Relaxed structures: I4/mmm KrF2(112) on I4/mmm SnF4(001)

4 cells of KrF2(112) on 6 of SnF4(001), with [1-10] along [110]; the film is strained by +1.3% and +0.1% in the plane and +0.8% along its normal. The learned potential PET-MAD placed the film on the substrate, for up to three pairs of terminations. DFT then relaxed up to 6 Å on each side of the interface, with the rest of the substrate held and the rest of the film rigid, and the same atoms of each slab alone.

The interface (192 F, 36 Kr and 30 Sn atoms), relaxed in r2SCAN+rVV10:
258
Lattice="4.0647 4.0647 0 -12.1941 12.1941 0 0 0 56" pbc="T T F"
F -0.011 4.065 7.556
F 4.053 4.065 7.556
F -4.076 8.13 7.556
F -0.011 8.13 7.556
F -8.141 12.194 7.556
F -4.076 12.194 7.556
F -0.002 2.03 9.418
F -2.037 4.061 9.419
Sn -0.004 4.061 9.433
F 2.028 4.061 9.419
Sn 4.061 4.061 9.433
F -4.066 6.095 9.418
F -0.002 6.095 9.418
F -6.101 8.126 9.419
Sn -4.068 8.126 9.433
F -2.037 8.126 9.419
Sn -0.004 8.126 9.433
F -8.131 10.159 9.418
F -4.066 10.159 9.418
F -10.166 12.191 9.419
Sn -8.133 12.19 9.433
F -6.101 12.191 9.419
Sn -4.068 12.19 9.433
F -8.131 14.224 9.418
F -0.004 4.067 11.324
F 4.061 4.067 11.324
F -4.069 8.132 11.324
F -0.004 8.132 11.324
F -8.133 12.197 11.324
F -4.069 12.197 11.324
F -2.034 2.034 11.457
F 2.03 2.034 11.457
F -6.099 6.099 11.457
F -2.034 6.099 11.457
F -10.164 10.163 11.457
F -6.099 10.163 11.457
Sn -2.032 2.032 13.348
F 0 2.032 13.348
Sn 2.032 2.032 13.348
F -2.032 4.065 13.348
F 2.032 4.065 13.348
Sn -6.097 6.097 13.348
F -4.065 6.097 13.348
Sn -2.032 6.097 13.348
F 0 6.097 13.348
F -6.097 8.129 13.348
F -2.032 8.129 13.348
Sn -10.162 10.162 13.348
F -8.129 10.162 13.348
Sn -6.097 10.162 13.348
F -4.065 10.162 13.348
F -10.162 12.194 13.348
F -6.097 12.194 13.348
F -8.129 14.226 13.348
F -2.032 2.032 15.248
F 2.032 2.032 15.248
F -6.097 6.097 15.248
F -2.032 6.097 15.248
F -10.162 10.162 15.248
F -6.097 10.162 15.248
F 0 0 15.251
F -4.065 4.065 15.251
F 0 4.065 15.251
F -8.129 8.129 15.251
F -4.065 8.129 15.251
F -8.129 12.194 15.251
Sn 0 0 17.151
F 0 2.032 17.151
Sn -4.065 4.065 17.151
F -2.032 4.065 17.151
Sn 0 4.065 17.151
F 2.032 4.065 17.151
F -4.065 6.097 17.151
F 0 6.097 17.151
Sn -8.129 8.129 17.151
F -6.097 8.129 17.151
Sn -4.065 8.129 17.151
F -2.032 8.129 17.151
F -8.129 10.162 17.151
F -4.065 10.162 17.151
F -10.162 12.194 17.151
Sn -8.129 12.194 17.151
F -6.097 12.194 17.151
F -8.129 14.226 17.151
F 0 0 19.051
F -2.032 2.032 19.054
F 2.032 2.032 19.054
F -4.065 4.065 19.051
F 0 4.065 19.051
F -6.097 6.097 19.054
F -2.032 6.097 19.054
F -8.129 8.129 19.051
F -4.065 8.129 19.051
F -10.162 10.162 19.054
F -6.097 10.162 19.054
F -8.129 12.194 19.051
Sn -2.032 2.032 20.954
F 0 2.032 20.954
Sn 2.032 2.032 20.954
F -2.032 4.065 20.954
F 2.032 4.065 20.954
Sn -6.097 6.097 20.954
F -4.065 6.097 20.954
Sn -2.032 6.097 20.954
F 0 6.097 20.954
F -6.097 8.129 20.954
F -2.032 8.129 20.954
Sn -10.162 10.162 20.954
F -8.129 10.162 20.954
Sn -6.097 10.162 20.954
F -4.065 10.162 20.954
F -10.162 12.194 20.954
F -6.097 12.194 20.954
F -8.129 14.226 20.954
F -2.037 2.042 22.842
F -6.093 6.093 22.846
F -2.029 6.082 22.841
F -10.142 10.153 22.842
F -6.111 10.162 22.843
F -10.154 14.232 22.846
F 4.04 4.068 22.948
F 0.002 8.091 22.909
F -4.072 8.153 22.949
F -8.082 12.187 22.906
F 0.021 4.073 22.98
F -4.063 12.168 22.963
F -0.025 2.023 24.85
Sn -4.064 4.063 24.797
F -2.034 4.07 24.842
F -4.031 6.085 24.76
F -2.024 8.037 24.791
Sn -8.114 8.119 24.85
Sn -4.056 8.122 24.839
F -6.088 8.165 24.843
F -8.129 10.164 24.831
Sn -12.185 12.186 24.838
F -10.145 12.168 24.75
Sn -8.127 12.197 24.793
F -8.023 14.219 24.78
Sn 0.013 4.049 24.869
F 2.041 4.155 24.868
F -0.005 6.09 24.914
F -4.166 10.157 24.881
F -6.089 12.188 24.91
F -2.095 10.089 26.537
F -10.043 14.302 26.557
F -0.119 4.02 26.746
F -4.056 4.087 26.683
F -4.006 7.993 26.712
F -8.108 8.237 26.729
F -12.026 12.134 26.707
F -8.152 12.182 26.679
F 2.062 5.559 27.423
F -5.379 10.099 27.858
Kr 2.337 2.416 28.438
Kr -2.316 9.905 28.43
Kr 0.877 6.186 28.778
Kr -6.19 11.522 28.824
F -7.07 12.894 29.798
F 0.462 0.691 30.001
F -1.775 4.432 30
F -4.619 7.699 29.999
F -8.464 9.964 30.015
F -0.251 6.873 30.139
F 2.461 2.739 30.293
F -2.54 9.756 30.297
Kr -2.874 5.375 31.238
Kr -5.802 8.503 31.245
Kr -9.384 11.097 31.237
Kr -0.321 1.855 31.279
F 1.16 4.646 32.148
F -4.583 11.087 32.134
F -1.496 7.919 32.264
F -7.879 13.757 32.259
F -1.17 3.003 32.537
F -3.951 6.319 32.488
F -6.96 9.373 32.484
F -10.307 12.199 32.482
Kr 0.314 5.743 33.455
Kr -2.542 8.909 33.493
Kr -5.612 12 33.451
Kr -8.793 14.865 33.493
F 0.544 1.454 34.225
F -2.505 4.503 34.225
F -5.553 7.551 34.225
F -8.602 10.6 34.225
F 2.517 3.793 34.758
F -0.531 6.841 34.758
F -3.58 9.89 34.758
F -6.628 12.939 34.758
Kr -0.349 2.469 35.567
Kr -3.397 5.517 35.567
Kr -6.446 8.566 35.567
Kr -9.494 11.614 35.567
F 0.851 5.212 36.377
F -2.198 8.26 36.377
F -5.246 11.309 36.377
F -8.295 14.357 36.377
F -1.24 3.486 36.909
F -4.289 6.534 36.909
F -7.337 9.583 36.909
F -10.386 12.631 36.909
Kr 3.007 3.178 37.718
Kr -0.042 6.226 37.718
Kr -3.09 9.275 37.718
Kr -6.139 12.323 37.718
F 0.142 1.856 38.528
F -2.907 4.904 38.528
F -5.955 7.953 38.528
F -9.004 11.001 38.528
F 2.115 4.195 39.061
F -0.933 7.243 39.061
F -3.982 10.292 39.061
F -7.03 13.34 39.061
Kr -0.751 2.87 39.87
Kr -3.799 5.919 39.87
Kr -6.848 8.967 39.87
Kr -9.896 12.016 39.87
F 0.449 5.613 40.68
F -2.599 8.662 40.68
F -5.648 11.71 40.68
F -8.697 14.759 40.68
F -1.642 3.888 41.212
F -4.691 6.936 41.212
F -7.739 9.985 41.212
F -10.788 13.033 41.212
Kr 2.674 3.525 42.103
Kr -0.374 6.574 42.103
Kr -3.423 9.622 42.103
Kr -6.471 12.671 42.103
F -0.056 2.262 43.063
F -3.105 5.311 43.063
F -6.153 8.359 43.063
F -9.202 11.408 43.063
F 1.832 4.485 43.521
F -1.216 7.534 43.521
F -4.264 10.582 43.521
F -7.313 13.631 43.521
Kr -1.021 3.214 44.399
Kr -4.069 6.263 44.399
Kr -7.118 9.311 44.399
Kr -10.166 12.36 44.399
F 0.411 5.818 45.434
F -2.638 8.867 45.434
F -5.686 11.915 45.434
F -8.735 14.964 45.434
F 1.064 1.12 45.759
F -1.985 4.169 45.759
F -5.033 7.217 45.759
F -8.082 10.266 45.759
Kr 2.505 3.763 46.757
Kr -0.543 6.811 46.757
Kr -3.592 9.86 46.757
Kr -6.64 12.909 46.757
F 1.563 4.754 48.067
F -1.485 7.802 48.067
F -4.534 10.851 48.067
F -7.582 13.899 48.067

The strained slab of I4/mmm KrF2(112) alone (72 F and 36 Kr atoms), relaxed in r2SCAN+rVV10:
108
Lattice="4.0647 4.0647 0 -12.1941 12.1941 0 0 0 34.56" pbc="T T F"
F 1.636 4.59 7.13
F -1.402 7.663 7.109
F -4.471 10.709 7.133
F -7.508 13.755 7.122
Kr 0.645 5.573 8.401
Kr -2.395 8.637 8.386
Kr -5.46 11.685 8.411
Kr -8.5 14.729 8.4
F -1.977 4.122 9.43
F -5.009 7.184 9.425
F -8.074 10.219 9.43
F -11.107 13.276 9.424
F 2.696 3.522 9.698
F -0.35 6.557 9.701
F -3.395 9.618 9.686
F -6.452 12.666 9.714
Kr 0.09 2.07 10.705
Kr -2.97 5.117 10.711
Kr -6.009 8.165 10.709
Kr -9.063 11.212 10.716
F 1.382 4.801 11.601
F -1.676 7.849 11.601
F -4.712 10.898 11.602
F -7.778 13.94 11.603
F -0.916 3.067 11.976
F -3.975 6.117 11.982
F -7.014 9.161 11.981
F -10.067 12.209 11.988
Kr 0.466 5.773 12.957
Kr -2.585 8.821 12.959
Kr -5.63 11.869 12.958
Kr -8.687 14.914 12.96
F 0.639 1.359 13.791
F -2.409 4.407 13.791
F -5.458 7.456 13.791
F -8.506 10.504 13.791
F 2.613 3.698 14.323
F -0.436 6.746 14.323
F -3.484 9.795 14.323
F -6.533 12.843 14.323
Kr -0.253 2.373 15.132
Kr -3.302 5.422 15.132
Kr -6.35 8.47 15.132
Kr -9.399 11.519 15.132
F 0.946 5.116 15.942
F -2.102 8.165 15.942
F -5.151 11.213 15.942
F -8.199 14.262 15.942
F -1.145 3.39 16.475
F -4.193 6.439 16.475
F -7.242 9.488 16.475
F -10.29 12.536 16.475
Kr 0.054 6.131 17.284
Kr -2.995 9.179 17.284
Kr -6.043 12.228 17.284
Kr -9.092 15.276 17.284
F 0.237 1.76 18.094
F -2.811 4.809 18.094
F -5.859 7.857 18.094
F -8.908 10.906 18.094
F 2.211 4.099 18.627
F -0.838 7.148 18.627
F -3.886 10.196 18.627
F -6.935 13.245 18.627
Kr -0.655 2.775 19.436
Kr -3.704 5.824 19.436
Kr -6.752 8.872 19.436
Kr -9.801 11.921 19.436
F 0.545 5.518 20.245
F -2.504 8.566 20.245
F -5.552 11.615 20.245
F -8.601 14.664 20.245
F -1.547 3.792 20.778
F -4.595 6.841 20.778
F -7.644 9.889 20.778
F -10.692 12.938 20.778
Kr 2.77 3.43 21.669
Kr -0.278 6.478 21.669
Kr -3.327 9.527 21.669
Kr -6.375 12.575 21.669
F 0.039 2.167 22.629
F -3.009 5.215 22.629
F -6.058 8.264 22.629
F -9.106 11.312 22.629
F 1.928 4.39 23.087
F -1.12 7.438 23.087
F -4.169 10.487 23.087
F -7.217 13.535 23.087
Kr -0.925 3.119 23.965
Kr -3.974 6.168 23.965
Kr -7.022 9.216 23.965
Kr -10.071 12.264 23.965
F 0.506 5.723 24.999
F -2.542 8.771 24.999
F -5.591 11.82 24.999
F -8.639 14.868 24.999
F -1.889 4.074 25.325
F -4.938 7.122 25.325
F -7.986 10.171 25.325
F -11.035 13.219 25.325
Kr 2.601 3.668 26.323
Kr -0.448 6.716 26.323
Kr -3.496 9.765 26.323
Kr -6.545 12.813 26.323
F 1.659 4.658 27.633
F -1.39 7.707 27.633
F -4.438 10.755 27.633
F -7.487 13.804 27.633
